Relaxed crystal structures

Ni2MnF6 (P-421m), relaxed in r2SCAN+U:
{"group": "P-42_1m", "cell": {"a": 4.732, "c": 9.495}, "sites": [["Mn", "2c", 0, 0.5, 0.0875], ["Ni", "2c", 0, 0.5, 0.4203], ["Ni", "2c", 0, 0.5, 0.7409], ["F", "4e", 0.3098, 0.8098, 0.0937], ["F", "4e", 0.3026, 0.8026, 0.4195], ["F", "4e", 0.2997, 0.7997, 0.7385]]}

Ni2CrF6 (P42/mnm), relaxed in r2SCAN+U:
{"group": "P4_2/mnm", "cell": {"a": 4.651, "c": 9.664}, "sites": [["Cr", "2a", 0, 0, 0], ["Ni", "4e", 0, 0, 0.3327], ["F", "4f", 0.3043, 0.3043, 0], ["F", "8j", 0.2999, 0.2999, 0.3246]]}
